Relaxed structures: I4mm Pb2ZrTiO6(110) [perovskite (100)] on P4mm PbTiO3(100)

1 cell of Pb2ZrTiO6(110) on 2 of PbTiO3(100), with [1-1-1] along [011]; the film is strained by −0.3% and −3.1% in the plane and +2.1% along its normal. The learned potential PET-MAD placed the film on the substrate, for up to three pairs of terminations. DFT then relaxed up to 6 Å on each side of the interface, with the rest of the substrate held and the rest of the film rigid, and the same atoms of each slab alone.

The strained slab of I4mm Pb2ZrTiO6(110) [perovskite (100)] alone (30 O, 10 Pb, 5 Ti and 5 Zr atoms), relaxed in r2SCAN+rVV10:
50
Lattice="3.8953 4.1329 0 -3.8953 4.1329 0 0 0 32" pbc="T T F"
O 2.035 2.697 6.705
O -2.036 2.709 6.752
Zr 0.016 2.878 6.956
O -0.034 4.862 7.031
O 0.007 0.62 7.058
Ti 0.004 7.014 7.057
Pb -1.89 4.998 8.687
O -0.004 2.715 8.936
Pb 2.037 5.053 8.883
O -0.062 6.846 8.877
O -0.247 0.709 10.93
O -1.891 2.787 10.934
O 1.864 2.434 10.979
Ti 0.025 2.895 10.973
O 0.162 4.717 10.967
Zr -0.012 7.019 10.982
O -0.05 2.631 12.935
Pb -1.871 5.142 13.014
Pb 2.023 5.143 12.965
O -0.043 6.759 13.037
O -0.056 0.575 15.037
O -2.036 2.571 15.04
O 1.993 2.571 15.035
Zr -0.003 2.89 15.04
O -0.078 4.84 15.037
Ti 0.008 7.013 15.04
O -0.05 6.763 17.039
O -0.043 2.626 17.141
Pb -1.873 5.143 17.068
Pb 2.024 5.142 17.118
O -0.078 0.707 19.141
O -1.902 2.571 19.138
O 1.86 2.571 19.144
Ti 0.008 2.88 19.144
O -0.056 4.708 19.141
Zr -0.003 7.023 19.143
O -0.062 2.642 21.126
Pb 1.975 5.116 21.089
Pb -1.864 5.095 21.163
O -0.019 6.713 21.237
O 0.411 0.578 23.219
O -2.017 2.174 23.178
Zr -0.031 2.877 23.239
O -0.463 4.81 23.279
Ti 0.05 7.053 23.297
O 2.013 2.971 23.369
Pb -1.897 5.29 25.124
O 0.149 6.772 25.136
O -0.164 2.496 25.239
Pb 1.926 5.278 25.276

The interface (60 O, 20 Pb, 15 Ti and 5 Zr atoms), relaxed in r2SCAN+rVV10:
100
Lattice="3.8953 4.1329 0 -3.8953 4.1329 0 0 0 51.2" pbc="T T F"
O -1.95 2.581 6.632
O 1.945 2.581 6.632
Pb 0.01 3.959 6.644
Pb 0.01 8.092 6.644
Ti -1.944 2.214 8.48
Ti 1.952 2.214 8.48
O -0.002 2.579 8.512
O -1.954 4.572 8.493
O 1.941 4.572 8.493
O -0.002 6.712 8.512
O -1.951 2.558 10.484
O 1.944 2.558 10.484
Pb 0.008 4.118 10.508
Pb 0.008 8.251 10.508
Ti -1.948 2.231 12.418
Ti 1.948 2.231 12.418
O 0 2.542 12.418
O -1.948 4.576 12.418
O 1.948 4.576 12.418
O 0 6.676 12.418
Pb 0 0.016 14.366
O -1.948 2.542 14.366
O 1.948 2.542 14.366
Pb 0 4.149 14.366
Ti -1.948 2.231 16.313
Ti 1.948 2.231 16.313
O 0 2.542 16.313
O -1.948 4.576 16.313
O 1.948 4.576 16.313
O 0 6.676 16.313
Pb 0 0.016 18.261
O -1.948 2.542 18.261
O 1.948 2.542 18.261
Pb 0 4.149 18.261
Ti -1.945 2.228 20.201
Ti 1.95 2.227 20.208
O 0 2.549 20.204
O -1.946 4.586 20.204
O 1.946 4.587 20.2
O 0 6.683 20.206
Pb -0.001 0.006 22.146
O -1.947 2.547 22.146
O 1.946 2.556 22.152
Pb 0.012 4.137 22.151
Ti -1.94 2.24 24.087
Ti 1.955 2.215 24.11
O 0.005 2.538 24.102
O -1.941 4.58 24.08
O 1.937 4.591 24.122
O -0.004 6.697 24.091
O -1.971 2.575 26.007
Pb 3.872 4.143 26.023
O 1.966 2.516 26.06
Pb 0.062 4.138 26.056
Zr -1.945 2.269 28.087
Ti 1.971 2.261 28.071
O 0.074 2.466 28.069
O 1.813 4.452 28.061
O -1.832 4.582 28.111
O -0.063 6.824 28.079
O 1.947 2.537 30.047
Pb -3.842 4.153 30.142
Pb 0.067 4.156 30.074
O -1.972 2.519 30.166
Ti -1.922 2.273 32.137
Zr 1.963 2.263 32.137
O -0.07 2.582 32.137
O -2.007 4.446 32.134
O 1.909 4.577 32.134
O 0.064 6.714 32.131
O -1.979 2.522 34.136
O 1.923 2.526 34.237
Pb -3.802 4.142 34.165
Pb 0.094 4.143 34.215
Zr -1.932 2.263 36.24
Ti 1.973 2.273 36.241
O 0.064 2.581 36.235
O 1.888 4.446 36.238
O -1.986 4.577 36.238
O -0.07 6.715 36.24
O 1.916 2.522 38.239
O -1.972 2.526 38.341
Pb -3.801 4.143 38.318
Pb 0.093 4.142 38.268
Ti -1.911 2.25 40.304
Zr 1.95 2.27 40.299
O -0.071 2.715 40.31
O -2.18 4.451 40.344
O 2.117 4.568 40.307
O 0.075 6.517 40.309
O -1.977 2.446 42.344
O 1.947 2.446 42.397
Pb -3.777 4.229 42.371
Pb 0.084 4.262 42.62
Ti 1.985 2.262 44.221
O -1.927 4.533 44.239
Zr -1.923 2.267 44.325
O 1.931 4.424 44.26
O 0.105 2.464 44.526
O -0.073 6.573 44.564

The strained slab of I4mm Pb2ZrTiO6(110) [perovskite (100)] alone (30 O, 10 Pb, 5 Ti and 5 Zr atoms), relaxed in r2SCAN+rVV10:
50
Lattice="3.8953 4.1329 0 -3.8953 4.1329 0 0 0 32" pbc="T T F"
O 1.52 6.387 6.742
Pb 0.1 8.157 6.745
Pb 0.321 4.315 6.821
O 2.125 2.7 6.868
O -1.537 4.578 8.623
O 0.108 2.147 8.66
Ti 2.018 2.28 8.697
Zr -1.897 2.324 8.75
O 1.512 4.493 8.798
O -0.033 7.12 8.848
O 1.945 2.555 10.74
Pb 0.127 4.222 10.827
Pb 0.055 0.064 10.889
O -1.985 2.513 10.854
Ti -1.919 2.278 12.841
Zr 1.966 2.268 12.841
O -0.067 2.587 12.841
O -2.005 4.451 12.838
O 1.912 4.582 12.838
O 0.066 6.72 12.836
O -1.977 2.527 14.84
O 1.926 2.531 14.942
Pb -3.799 4.148 14.869
Pb 0.097 4.149 14.919
Zr -1.93 2.268 16.945
Ti 1.976 2.278 16.945
O 0.066 2.587 16.939
O 1.891 4.451 16.942
O -1.983 4.582 16.942
O -0.067 6.72 16.945
O 1.919 2.527 18.943
O -1.97 2.531 19.045
Pb -3.799 4.149 19.023
Pb 0.096 4.148 18.973
Ti -1.909 2.256 21.008
Zr 1.952 2.276 21.004
O -0.069 2.72 21.014
O -2.178 4.456 21.048
O 2.12 4.574 21.012
O 0.077 6.523 21.014
O -1.974 2.451 23.049
O 1.95 2.452 23.101
Pb -3.774 4.234 23.075
Pb 0.087 4.268 23.325
Ti 1.988 2.268 24.926
O -1.924 4.538 24.943
Zr -1.921 2.273 25.029
O 1.933 4.429 24.965
O 0.108 2.47 25.23
O -0.07 6.579 25.268

The interface (60 O, 20 Pb, 15 Ti and 5 Zr atoms), relaxed in r2SCAN+rVV10:
100
Lattice="3.8953 4.1329 0 -3.8953 4.1329 0 0 0 51.2" pbc="T T F"
O 0.003 2.51 6.602
O 0.003 6.643 6.602
O -1.947 4.601 6.712
O 1.948 4.601 6.712
Ti -1.95 2.236 6.791
Ti 1.945 2.236 6.791
Pb 0 0.076 8.455
Pb 0 4.209 8.455
O -1.948 2.512 8.6
O 1.948 2.512 8.6
Ti -1.954 2.227 10.586
Ti 1.941 2.227 10.586
O 0.001 2.549 10.563
O -1.949 4.594 10.566
O 1.946 4.594 10.566
O 0.001 6.682 10.563
Pb 0 0.016 12.499
O -1.948 2.542 12.499
O 1.948 2.542 12.499
Pb 0 4.149 12.499
Ti -1.948 2.231 14.447
Ti 1.948 2.231 14.447
O 0 2.542 14.447
O -1.948 4.576 14.447
O 1.948 4.576 14.447
O 0 6.676 14.447
Pb 0 0.016 16.395
O -1.948 2.542 16.395
O 1.948 2.542 16.395
Pb 0 4.149 16.395
Ti -1.948 2.231 18.342
Ti 1.948 2.231 18.342
O 0 2.542 18.342
O -1.948 4.576 18.342
O 1.948 4.576 18.342
O 0 6.676 18.342
O 1.952 2.545 20.282
O -1.95 2.553 20.287
Pb -3.887 4.14 20.28
Pb -0.007 4.141 20.282
Ti -1.944 2.214 22.244
Ti 1.949 2.241 22.225
O -0.003 2.55 22.227
O 1.946 4.58 22.212
O 0.006 6.688 22.239
O -1.942 4.592 22.258
O 1.939 2.578 24.142
O -1.937 2.514 24.193
Pb -3.85 4.141 24.169
Pb -0.039 4.137 24.18
Ti -1.948 2.263 26.204
Zr 1.954 2.266 26.222
O -0.068 2.535 26.234
O -1.911 4.45 26.186
O 1.904 4.583 26.247
O 0.067 6.761 26.18
O -2.011 2.538 28.183
Pb -3.864 4.158 28.205
O 2.007 2.538 28.304
Pb 0.038 4.155 28.264
O 0.075 2.414 30.232
Zr -1.942 2.274 30.27
Ti 1.982 2.28 30.28
O 1.744 4.462 30.276
O -1.777 4.594 30.282
O -0.057 6.892 30.299
O 1.918 2.546 32.254
Pb -3.799 4.167 32.333
Pb 0.096 4.166 32.283
O -1.97 2.55 32.355
Ti -1.92 2.296 34.359
Zr 1.965 2.286 34.358
O -0.068 2.606 34.358
O -2.005 4.469 34.356
O 1.912 4.601 34.356
O 0.066 6.738 34.353
O -1.977 2.546 36.357
Pb -3.8 4.166 36.387
Pb 0.096 4.167 36.436
O 1.925 2.55 36.459
Zr -1.93 2.286 38.462
Ti 1.976 2.296 38.463
O 0.066 2.605 38.457
O 1.89 4.469 38.459
O -1.984 4.601 38.459
O -0.068 6.739 38.462
O 1.906 2.534 40.444
Pb 0.048 4.193 40.408
Pb -3.791 4.214 40.482
O -1.947 2.596 40.555
O -0.049 3.002 42.497
O 2.379 4.598 42.538
Ti -1.877 2.256 42.615
Zr 1.937 2.299 42.558
O -2.39 4.499 42.597
O 0.086 6.338 42.687
Pb 0.071 8.152 44.442
O -1.779 2.537 44.455
O 1.804 2.68 44.558
Pb -0.001 4.031 44.595
